Relaxed surfaces of CBe2 (Fm-3m)

Miller indices refer to the conventional cell with roughly a = 4.3 Å. A slab's termination, or an adsorbate's site, needn't be the most stable one. Unless it was free, the lattice is the bulk crystal's, which may come from another functional.

A (111) slab (12 Be and 6 C atoms), relaxed in r2SCAN+rVV10:
18
Lattice="3.0536 0 0 -1.5268 2.6445 0 0 0 27.1331" pbc="T T F"
Be 1.527 0.882 6.824
C 0 0 7.298
Be 0 1.763 7.927
Be 0 0 9.212
C 0 1.763 9.824
Be 1.527 0.882 10.449
Be 0 1.763 11.698
C 1.527 0.882 12.32
Be 0 0 12.943
Be 1.527 0.882 14.19
C 0 0 14.813
Be 0 1.763 15.435
Be 0 0 16.684
C 0 1.763 17.31
Be 1.527 0.882 17.921
Be 0 1.763 19.206
C 1.527 0.882 19.835
Be 0 0 20.309
